Relaxed structures: Pm-3m TmMg(100) on Pnma TiSi(110)

8 cells of TmMg(100) on 3 of TiSi(110), with [010] along [1-10]; the film is strained by +0.1% and −0.4% in the plane and +0.2% along its normal. The learned potential PET-MAD placed the film on the substrate, for up to three pairs of terminations. DFT then relaxed up to 6 Å on each side of the interface, with the rest of the substrate held and the rest of the film rigid, and the same atoms of each slab alone.

The interface (32 Mg, 48 Si, 48 Ti and 32 Tm atoms), relaxed in r2SCAN+rVV10:
160
Lattice="0 7.4433 0 -14.9643 0 0 0 0 40.32" pbc="T T F"
Ti -13.018 5.649 6.646
Ti -8.03 5.649 6.646
Ti -3.042 5.649 6.646
Si -10.524 4.837 6.718
Si -5.536 4.837 6.718
Si -0.548 4.837 6.718
Si -13.182 0.673 6.942
Si -8.194 0.673 6.942
Si -3.206 0.673 6.942
Ti -10.599 7.326 7.596
Ti -5.611 7.326 7.596
Ti -0.623 7.326 7.596
Ti -14.327 2.788 8.023
Ti -9.339 2.788 8.023
Ti -4.351 2.788 8.023
Si -11.782 2.088 8.193
Si -6.794 2.088 8.193
Si -1.806 2.088 8.193
Si -14.282 5.229 8.706
Si -9.294 5.229 8.706
Si -4.306 5.229 8.706
Ti -11.848 4.489 9.08
Ti -6.86 4.489 9.08
Ti -1.872 4.489 9.08
Ti -13.114 7.371 9.524
Ti -8.126 7.371 9.524
Ti -3.138 7.371 9.524
Si -10.722 6.614 9.987
Si -5.734 6.614 9.987
Si -0.746 6.614 9.987
Si -13.161 2.362 10.221
Si -8.173 2.362 10.221
Si -3.185 2.362 10.221
Ti -10.61 1.622 10.625
Ti -5.622 1.622 10.625
Ti -0.634 1.622 10.625
Ti -14.329 4.475 11.132
Ti -9.341 4.475 11.132
Ti -4.353 4.475 11.132
Si -11.75 3.738 11.528
Si -6.762 3.738 11.528
Si -1.774 3.738 11.528
Si -14.242 6.939 11.799
Si -9.254 6.939 11.799
Si -4.266 6.939 11.799
Ti -11.831 6.191 12.216
Ti -6.843 6.191 12.216
Ti -1.855 6.191 12.216
Ti -13.11 1.627 12.686
Ti -8.121 1.627 12.686
Ti -3.133 1.627 12.686
Si -10.682 0.872 13.108
Si -5.709 0.87 13.104
Si -0.715 0.868 13.122
Si -13.19 4.088 13.407
Si -8.2 4.082 13.407
Si -3.203 4.103 13.392
Ti -10.613 3.34 13.786
Ti -0.643 3.344 13.796
Ti -5.618 3.361 13.752
Ti -14.327 6.222 14.312
Ti -9.34 6.213 14.298
Ti -4.348 6.222 14.289
Si -11.771 5.473 14.692
Si -6.788 5.485 14.682
Si -1.787 5.485 14.71
Si -4.219 1.26 14.894
Si -14.226 1.242 14.971
Si -9.213 1.24 14.962
Ti -11.812 0.484 15.413
Ti -6.805 0.476 15.46
Ti -1.836 0.483 15.469
Ti -3.106 3.395 15.832
Ti -13.07 3.355 15.886
Ti -8.097 3.404 15.905
Si -5.658 2.644 16.146
Si -10.6 2.629 16.226
Si -0.658 2.653 16.25
Si -13.157 5.77 16.682
Si -3.164 5.832 16.671
Si -8.112 5.866 16.677
Ti -10.538 5.076 16.846
Ti -5.617 5.095 16.842
Ti -0.651 5.114 16.948
Ti -4.326 0.575 17.239
Ti -14.35 0.521 17.405
Ti -9.287 0.543 17.409
Si -11.668 7.107 17.924
Ti -11.994 2.082 18.137
Si -4.409 3.016 18.098
Ti -6.911 2.336 18.243
Si -6.561 7.2 18.227
Ti -1.97 2.426 18.345
Si -1.882 7.24 18.253
Si -14.38 3.05 18.36
Si -9.539 2.952 18.45
Tm -12.176 4.778 19.49
Tm -8.127 5.12 19.478
Tm -4.044 5.3 19.511
Tm -0.61 4.979 20.102
Tm -4.333 1.135 20.169
Tm -0.221 1.071 20.348
Tm -8.188 1.108 20.359
Tm -11.652 0.805 20.5
Mg -6.213 3.24 21.66
Mg -2.423 3.026 21.775
Mg -9.974 3.262 21.863
Mg -6.163 6.53 21.932
Mg -13.49 3.129 22.012
Mg -9.848 6.389 22.059
Mg -13.543 6.453 22.142
Mg -2.449 6.706 22.053
Tm -11.691 1.114 23.849
Tm -8.024 1.127 23.792
Tm -0.496 1.116 23.826
Tm -4.36 1.157 23.793
Tm -4.269 4.804 23.834
Tm -7.97 4.775 23.922
Tm -0.577 4.789 23.861
Tm -11.713 4.798 24.017
Mg -13.617 2.954 25.716
Mg -9.876 2.954 25.716
Mg -6.135 2.954 25.716
Mg -2.394 2.954 25.716
Mg -13.617 6.675 25.716
Mg -9.876 6.675 25.716
Mg -6.135 6.675 25.716
Mg -2.394 6.675 25.716
Tm -11.747 1.093 27.589
Tm -8.006 1.093 27.589
Tm -4.265 1.093 27.589
Tm -0.523 1.093 27.589
Tm -11.747 4.814 27.589
Tm -8.006 4.814 27.589
Tm -4.265 4.814 27.589
Tm -0.523 4.814 27.589
Mg -13.616 2.953 29.503
Mg -9.875 2.953 29.503
Mg -6.133 2.953 29.503
Mg -2.393 2.953 29.503
Mg -13.616 6.675 29.503
Mg -9.875 6.675 29.503
Mg -6.133 6.675 29.503
Mg -2.393 6.675 29.503
Tm -11.748 1.093 31.455
Tm -8.007 1.093 31.455
Tm -4.266 1.093 31.455
Tm -0.525 1.093 31.455
Tm -11.748 4.815 31.455
Tm -8.007 4.815 31.455
Tm -4.266 4.815 31.455
Tm -0.525 4.815 31.455
Mg -13.617 2.954 33.453
Mg -9.876 2.954 33.453
Mg -6.135 2.954 33.453
Mg -2.394 2.954 33.453
Mg -13.617 6.676 33.453
Mg -9.876 6.676 33.453
Mg -6.135 6.676 33.453
Mg -2.394 6.676 33.453

The strained slab of Pm-3m TmMg(100) alone (32 Mg and 32 Tm atoms), relaxed in r2SCAN+rVV10:
64
Lattice="0 7.4433 0 -14.9643 0 0 0 0 26.88" pbc="T T F"
Tm -11.728 1.094 6.917
Tm -7.987 1.094 6.917
Tm -4.246 1.094 6.917
Tm -0.505 1.094 6.917
Tm -11.728 4.815 6.917
Tm -7.987 4.815 6.917
Tm -4.246 4.815 6.917
Tm -0.505 4.815 6.917
Mg -13.598 2.954 8.708
Mg -9.857 2.954 8.708
Mg -6.116 2.954 8.708
Mg -2.375 2.954 8.708
Mg -13.598 6.676 8.708
Mg -9.857 6.676 8.708
Mg -6.116 6.676 8.708
Mg -2.375 6.676 8.708
Tm -11.728 1.093 10.573
Tm -7.987 1.093 10.573
Tm -4.246 1.093 10.573
Tm -0.505 1.093 10.573
Tm -11.728 4.815 10.573
Tm -7.987 4.815 10.573
Tm -4.246 4.815 10.573
Tm -0.505 4.815 10.573
Mg -13.598 2.954 12.455
Mg -9.857 2.954 12.455
Mg -6.116 2.954 12.455
Mg -2.375 2.954 12.455
Mg -13.598 6.675 12.455
Mg -9.857 6.675 12.455
Mg -6.116 6.675 12.455
Mg -2.375 6.675 12.455
Tm -11.728 1.093 14.328
Tm -7.987 1.093 14.328
Tm -4.246 1.093 14.328
Tm -0.505 1.093 14.328
Tm -11.728 4.815 14.328
Tm -7.987 4.815 14.328
Tm -4.246 4.815 14.328
Tm -0.505 4.815 14.328
Mg -13.597 2.954 16.242
Mg -9.856 2.954 16.242
Mg -6.115 2.954 16.242
Mg -2.374 2.954 16.242
Mg -13.597 6.675 16.242
Mg -9.856 6.675 16.242
Mg -6.115 6.675 16.242
Mg -2.374 6.675 16.242
Tm -11.73 1.093 18.193
Tm -7.989 1.093 18.193
Tm -4.247 1.093 18.193
Tm -0.506 1.093 18.193
Tm -11.73 4.815 18.193
Tm -7.989 4.815 18.193
Tm -4.247 4.815 18.193
Tm -0.506 4.815 18.193
Mg -13.598 2.954 20.192
Mg -9.857 2.954 20.192
Mg -6.116 2.954 20.192
Mg -2.375 2.954 20.192
Mg -13.598 6.676 20.192
Mg -9.857 6.676 20.192
Mg -6.116 6.676 20.192
Mg -2.375 6.676 20.192

The interface (32 Mg, 48 Si, 48 Ti and 32 Tm atoms), relaxed in r2SCAN+rVV10:
160
Lattice="0 7.4433 0 -14.9643 0 0 0 0 40.96" pbc="T T F"
Si -13.129 0.611 6.698
Si -8.141 0.611 6.698
Si -3.152 0.611 6.698
Ti -10.615 0.014 7.315
Ti -5.627 0.014 7.315
Ti -0.639 0.014 7.315
Ti -14.362 2.746 7.816
Ti -9.374 2.746 7.816
Ti -4.386 2.746 7.816
Si -11.831 2.145 7.899
Si -6.843 2.145 7.899
Si -1.855 2.145 7.899
Si -14.331 5.261 8.169
Si -9.343 5.261 8.169
Si -4.355 5.261 8.169
Ti -11.873 4.509 8.827
Ti -6.884 4.509 8.827
Ti -1.896 4.509 8.827
Ti -13.111 7.362 9.226
Ti -8.123 7.362 9.226
Ti -3.135 7.362 9.226
Si -10.696 6.593 9.646
Si -5.708 6.593 9.646
Si -0.72 6.593 9.646
Si -13.149 2.371 9.95
Si -8.161 2.371 9.95
Si -3.172 2.371 9.95
Ti -10.604 1.622 10.324
Ti -5.616 1.622 10.324
Ti -0.628 1.622 10.324
Ti -14.319 4.509 10.765
Ti -9.331 4.509 10.765
Ti -4.343 4.509 10.765
Si -11.732 3.751 11.232
Si -6.744 3.751 11.232
Si -1.756 3.751 11.232
Si -14.239 6.955 11.498
Si -9.251 6.955 11.498
Si -4.263 6.955 11.498
Ti -11.835 6.202 11.918
Ti -6.847 6.202 11.918
Ti -1.859 6.202 11.918
Ti -13.11 1.627 12.37
Ti -8.121 1.627 12.37
Ti -3.133 1.627 12.37
Si -10.698 0.879 12.787
Si -5.71 0.879 12.787
Si -0.722 0.879 12.787
Si -13.192 4.101 13.066
Si -8.204 4.101 13.066
Si -3.216 4.101 13.066
Ti -10.616 3.353 13.484
Ti -5.627 3.353 13.484
Ti -0.639 3.353 13.484
Ti -14.314 6.241 13.948
Ti -4.343 6.237 13.922
Ti -9.328 6.245 13.957
Si -11.757 5.494 14.349
Si -6.75 5.481 14.382
Si -1.75 5.48 14.361
Si -14.232 1.272 14.622
Si -4.254 1.275 14.623
Si -9.245 1.27 14.695
Ti -11.824 0.513 15.116
Ti -6.813 0.51 15.122
Ti -1.83 0.516 15.1
Ti -13.073 3.375 15.559
Ti -8.097 3.412 15.555
Ti -3.113 3.394 15.562
Si -0.689 2.654 15.945
Si -10.602 2.637 16.045
Si -5.669 2.642 15.964
Si -3.189 5.909 16.14
Si -13.184 5.836 16.23
Si -8.181 5.876 16.221
Ti -10.595 5.154 16.541
Ti -5.569 5.094 16.651
Ti -0.631 5.125 16.657
Ti -14.354 0.522 16.996
Ti -4.331 0.535 17.003
Ti -9.326 0.494 17.18
Si -11.851 7.172 17.635
Si -6.753 7.149 17.675
Si -1.838 7.206 17.712
Si -14.288 2.898 17.907
Si -4.262 2.886 17.947
Ti -11.851 2.202 18.225
Ti -6.745 2.234 18.207
Ti -1.84 2.255 18.154
Ti -3.073 5.017 18.382
Ti -8.089 4.804 18.469
Ti -13.003 4.929 18.617
Si -10.528 4.464 18.903
Si -9.207 2.181 19.13
Si -0.796 4.44 19.185
Si -5.587 4.638 19.288
Tm -14.901 7.031 19.919
Tm -3.845 7.343 20.053
Tm -10.878 7.063 20.236
Tm -7.414 7.268 20.428
Tm -3.424 3.231 20.719
Tm -14.303 2.844 20.755
Tm -7.364 3.284 21.036
Tm -11.023 3.192 21.166
Mg -1.564 5.275 22.226
Mg -1.612 1.183 22.346
Mg -12.989 5.382 22.287
Mg -5.33 5.296 22.36
Mg -5.36 1.304 22.531
Mg -12.802 1.028 22.602
Mg -9.144 5.344 22.586
Mg -9.178 1.233 22.733
Tm -14.73 3.255 24.287
Tm -3.468 3.276 24.285
Tm -11.053 3.284 24.435
Tm -7.242 3.282 24.406
Tm -3.475 6.939 24.388
Tm -7.178 6.956 24.446
Tm -14.803 6.948 24.451
Tm -11.015 6.903 24.512
Mg -12.865 1.383 26.258
Mg -9.123 1.383 26.258
Mg -5.383 1.383 26.258
Mg -1.641 1.383 26.258
Mg -12.865 5.104 26.258
Mg -9.123 5.104 26.258
Mg -5.383 5.104 26.258
Mg -1.641 5.104 26.258
Tm -14.735 3.244 28.131
Tm -10.994 3.244 28.131
Tm -7.253 3.244 28.131
Tm -3.512 3.244 28.131
Tm -14.735 6.965 28.131
Tm -10.994 6.965 28.131
Tm -7.253 6.965 28.131
Tm -3.512 6.965 28.131
Mg -12.863 1.383 30.045
Mg -9.122 1.383 30.045
Mg -5.381 1.383 30.045
Mg -1.64 1.383 30.045
Mg -12.863 5.104 30.045
Mg -9.122 5.104 30.045
Mg -5.381 5.104 30.045
Mg -1.64 5.104 30.045
Tm -14.737 3.244 31.996
Tm -10.996 3.244 31.996
Tm -7.255 3.244 31.996
Tm -3.514 3.244 31.996
Tm -14.737 6.966 31.996
Tm -10.996 6.966 31.996
Tm -7.255 6.966 31.996
Tm -3.514 6.966 31.996
Mg -12.865 1.383 33.995
Mg -9.124 1.383 33.995
Mg -5.383 1.383 33.995
Mg -1.641 1.383 33.995
Mg -12.865 5.105 33.995
Mg -9.124 5.105 33.995
Mg -5.383 5.105 33.995
Mg -1.641 5.105 33.995

The interface (32 Mg, 48 Si, 48 Ti and 32 Tm atoms), relaxed in r2SCAN+rVV10:
160
Lattice="0 7.4433 0 -14.9643 0 0 0 0 40.32" pbc="T T F"
Si -13.129 0.611 6.64
Si -8.141 0.611 6.64
Si -3.152 0.611 6.64
Ti -10.615 0.014 7.257
Ti -5.627 0.014 7.257
Ti -0.639 0.014 7.257
Si -11.831 2.145 7.841
Si -6.843 2.145 7.841
Si -1.855 2.145 7.841
Ti -14.362 2.746 7.758
Ti -9.374 2.746 7.758
Ti -4.386 2.746 7.758
Si -14.331 5.261 8.111
Si -9.343 5.261 8.111
Si -4.355 5.261 8.111
Ti -11.873 4.509 8.769
Ti -6.884 4.509 8.769
Ti -1.896 4.509 8.769
Ti -13.111 7.362 9.168
Ti -8.123 7.362 9.168
Ti -3.135 7.362 9.168
Si -10.696 6.593 9.588
Si -5.708 6.593 9.588
Si -0.72 6.593 9.588
Si -13.149 2.371 9.892
Si -8.161 2.371 9.892
Si -3.172 2.371 9.892
Ti -10.604 1.622 10.266
Ti -5.616 1.622 10.266
Ti -0.628 1.622 10.266
Ti -14.319 4.509 10.707
Ti -9.331 4.509 10.707
Ti -4.343 4.509 10.707
Si -11.732 3.751 11.174
Si -6.744 3.751 11.174
Si -1.756 3.751 11.174
Si -14.239 6.955 11.44
Si -9.251 6.955 11.44
Si -4.263 6.955 11.44
Ti -11.835 6.202 11.861
Ti -6.847 6.202 11.861
Ti -1.859 6.202 11.861
Ti -13.11 1.627 12.312
Ti -8.121 1.627 12.312
Ti -3.133 1.627 12.312
Si -10.698 0.879 12.729
Si -5.71 0.879 12.729
Si -0.722 0.879 12.729
Si -13.192 4.101 13.008
Si -8.204 4.101 13.008
Si -3.216 4.101 13.008
Ti -10.616 3.353 13.426
Ti -5.627 3.353 13.426
Ti -0.639 3.353 13.426
Ti -14.327 6.223 13.894
Ti -9.334 6.231 13.895
Ti -4.344 6.234 13.904
Si -11.749 5.471 14.324
Si -6.752 5.476 14.332
Si -1.774 5.465 14.336
Si -14.233 1.244 14.58
Si -9.247 1.264 14.574
Si -4.269 1.262 14.582
Ti -6.832 0.495 15.033
Ti -1.854 0.49 15.027
Ti -11.819 0.482 15.05
Ti -13.107 3.378 15.495
Ti -8.117 3.404 15.477
Ti -3.122 3.375 15.49
Si -10.695 2.639 15.872
Si -5.714 2.648 15.894
Si -0.686 2.62 15.878
Si -3.225 5.844 16.195
Si -13.19 5.852 16.164
Si -8.187 5.882 16.172
Ti -10.596 5.116 16.613
Ti -0.628 5.059 16.63
Ti -5.632 5.132 16.665
Ti -14.338 0.492 17.013
Ti -9.354 0.547 16.988
Ti -4.373 0.538 17.003
Si -1.823 7.183 17.542
Si -11.809 7.175 17.627
Si -6.844 7.249 17.601
Si -4.334 2.946 17.801
Si -9.294 2.982 17.753
Si -14.272 2.856 17.853
Ti -1.905 2.228 18.026
Ti -11.801 2.236 18.108
Ti -6.897 2.288 18.133
Ti -13.077 4.974 18.486
Ti -8.091 5.055 18.533
Ti -3.085 4.973 18.57
Si -10.671 4.456 19.108
Si -5.695 4.439 19.199
Si -0.607 4.423 19.191
Mg -5.244 6.901 19.82
Mg -9.97 7.005 19.763
Mg -1.647 7.101 20.147
Mg -13.181 7.325 20.073
Mg -4.825 2.295 20.315
Mg -9.327 2.45 20.284
Mg -13.395 2.821 20.481
Mg -1.792 2.712 20.821
Tm -7.265 4.489 21.68
Tm -11.17 4.791 21.888
Tm -3.745 4.865 21.943
Tm -7.344 0.738 22.037
Tm -14.914 5.016 22.031
Tm -11.279 0.986 22.364
Tm -3.575 0.747 22.502
Tm -14.886 0.942 22.571
Mg -5.541 2.841 23.934
Mg -9.207 2.869 23.879
Mg -13.044 3.031 23.994
Mg -1.821 3.001 23.974
Mg -9.239 6.438 23.961
Mg -5.625 6.398 24.041
Mg -12.981 6.429 24.135
Mg -1.789 6.391 24.183
Tm -14.888 0.949 25.9
Tm -11.147 0.949 25.9
Tm -7.406 0.949 25.9
Tm -3.665 0.949 25.9
Tm -14.888 4.67 25.9
Tm -11.147 4.67 25.9
Tm -7.406 4.67 25.9
Tm -3.665 4.67 25.9
Mg -13.018 2.81 27.773
Mg -9.277 2.81 27.773
Mg -5.535 2.81 27.773
Mg -1.794 2.81 27.773
Mg -13.018 6.531 27.773
Mg -9.277 6.531 27.773
Mg -5.535 6.531 27.773
Mg -1.794 6.531 27.773
Tm -14.894 0.951 29.717
Tm -11.153 0.951 29.717
Tm -7.412 0.951 29.717
Tm -3.671 0.951 29.717
Tm -14.894 4.672 29.717
Tm -11.153 4.672 29.717
Tm -7.412 4.672 29.717
Tm -3.671 4.672 29.717
Mg -13.018 2.813 31.654
Mg -9.277 2.813 31.654
Mg -5.536 2.813 31.654
Mg -1.795 2.813 31.654
Mg -13.018 6.535 31.654
Mg -9.277 6.535 31.654
Mg -5.536 6.535 31.654
Mg -1.795 6.535 31.654
Tm -14.891 0.951 33.538
Tm -11.15 0.951 33.538
Tm -7.409 0.951 33.538
Tm -3.668 0.951 33.538
Tm -14.891 4.673 33.538
Tm -11.15 4.673 33.538
Tm -7.409 4.673 33.538
Tm -3.668 4.673 33.538

The strained slab of Pm-3m TmMg(100) alone (32 Mg and 32 Tm atoms), relaxed in r2SCAN+rVV10:
64
Lattice="0 7.4433 0 -14.9643 0 0 0 0 26.88" pbc="T T F"
Mg -13.025 2.742 6.813
Mg -9.284 2.742 6.813
Mg -5.542 2.742 6.814
Mg -1.801 2.742 6.813
Mg -13.025 6.464 6.813
Mg -9.284 6.464 6.813
Mg -5.542 6.464 6.814
Mg -1.801 6.464 6.813
Tm -14.895 0.881 8.807
Tm -11.154 0.881 8.807
Tm -7.413 0.881 8.807
Tm -3.672 0.881 8.807
Tm -14.895 4.603 8.807
Tm -11.154 4.603 8.807
Tm -7.413 4.603 8.807
Tm -3.672 4.603 8.807
Mg -13.025 2.742 10.694
Mg -9.284 2.742 10.694
Mg -5.543 2.742 10.694
Mg -1.802 2.742 10.694
Mg -13.025 6.464 10.694
Mg -9.284 6.464 10.694
Mg -5.543 6.464 10.694
Mg -1.802 6.464 10.694
Tm -14.895 0.881 12.553
Tm -11.154 0.881 12.553
Tm -7.413 0.881 12.553
Tm -3.672 0.881 12.553
Tm -14.895 4.603 12.553
Tm -11.154 4.603 12.553
Tm -7.413 4.603 12.553
Tm -3.672 4.603 12.553
Mg -13.025 2.742 14.426
Mg -9.284 2.742 14.426
Mg -5.543 2.742 14.426
Mg -1.802 2.742 14.426
Mg -13.025 6.463 14.426
Mg -9.284 6.463 14.426
Mg -5.543 6.463 14.426
Mg -1.802 6.463 14.426
Tm -14.901 0.883 16.37
Tm -11.16 0.883 16.37
Tm -7.419 0.883 16.37
Tm -3.678 0.883 16.37
Tm -14.901 4.604 16.37
Tm -11.16 4.604 16.37
Tm -7.419 4.604 16.37
Tm -3.678 4.604 16.37
Mg -13.025 2.745 18.307
Mg -9.284 2.745 18.307
Mg -5.543 2.745 18.307
Mg -1.802 2.745 18.307
Mg -13.025 6.467 18.307
Mg -9.284 6.467 18.307
Mg -5.543 6.467 18.307
Mg -1.802 6.467 18.307
Tm -14.898 0.883 20.191
Tm -11.157 0.883 20.191
Tm -7.416 0.883 20.191
Tm -3.675 0.883 20.191
Tm -14.898 4.605 20.191
Tm -11.157 4.605 20.191
Tm -7.416 4.605 20.191
Tm -3.675 4.605 20.191
